Relaxed surfaces of MgS (P63mc)

Miller indices refer to the conventional cell with roughly a = 4.0 Å, c = 6.4 Å. A slab's termination, or an adsorbate's site, needn't be the most stable one. Unless it was free, the lattice is the bulk crystal's, which may come from another functional.

A (10-10) slab (12 Mg and 12 S atoms), relaxed in r2SCAN+rVV10 with the first 8 atoms held:
24
Lattice="4.0133 0 0 0 6.4275 0 0 0 32.8565" pbc="T T F"
S 2.007 2.445 14.111
Mg 2.007 6.425 14.111
Mg 0 3.211 15.27
S 0 5.659 15.27
S 0 2.445 17.587
Mg 0 6.425 17.587
Mg 2.007 3.211 18.745
S 2.007 5.659 18.745
S 2.007 2.563 7.029
Mg 2.007 0.309 7.569
Mg 0 3.193 8.197
S 0 5.677 8.337
S 0 2.452 10.59
Mg 0 0.01 10.68
Mg 2.007 3.188 11.769
S 2.007 5.647 11.801
S 2.007 2.433 21.055
Mg 2.007 6.401 21.087
Mg 0 3.224 22.176
S 0 5.666 22.266
S 0 2.464 24.52
Mg 0 6.407 24.66
Mg 2.007 3.523 25.287
S 2.007 5.777 25.828

A (11-20) slab (20 Mg and 20 S atoms), relaxed in r2SCAN+rVV10 with the first 16 atoms held:
40
Lattice="6.4275 0 0 0 6.9512 0 0 0 32.3797" pbc="T T F"
S 2.445 1.159 13.18
Mg 6.425 1.159 13.18
Mg 3.211 5.793 13.18
S 5.659 5.793 13.18
Mg 3.211 2.317 15.187
S 5.659 2.317 15.187
S 2.445 4.634 15.187
Mg 6.425 4.634 15.187
S 2.445 1.159 17.193
Mg 6.425 1.159 17.193
Mg 3.211 5.793 17.193
S 5.659 5.793 17.193
Mg 3.211 2.317 19.2
S 5.659 2.317 19.2
S 2.445 4.634 19.2
Mg 6.425 4.634 19.2
S 5.717 2.217 7.038
S 2.503 4.734 7.038
Mg 3.436 2.612 7.482
Mg 0.222 4.339 7.482
Mg 6.415 1.148 9.082
Mg 3.202 5.803 9.082
S 2.453 1.185 9.164
S 5.667 5.766 9.164
S 5.676 2.299 11.147
S 2.463 4.652 11.147
Mg 3.221 2.326 11.188
Mg 0.008 4.625 11.188
Mg 0.008 1.15 21.191
S 2.463 1.176 21.233
Mg 3.221 5.801 21.191
S 5.676 5.775 21.233
S 5.667 2.291 23.216
S 2.453 4.661 23.216
Mg 3.202 2.328 23.297
Mg 6.415 4.623 23.297
Mg 0.222 0.864 24.898
Mg 3.436 6.087 24.898
S 2.503 1.258 25.341
S 5.717 5.693 25.341
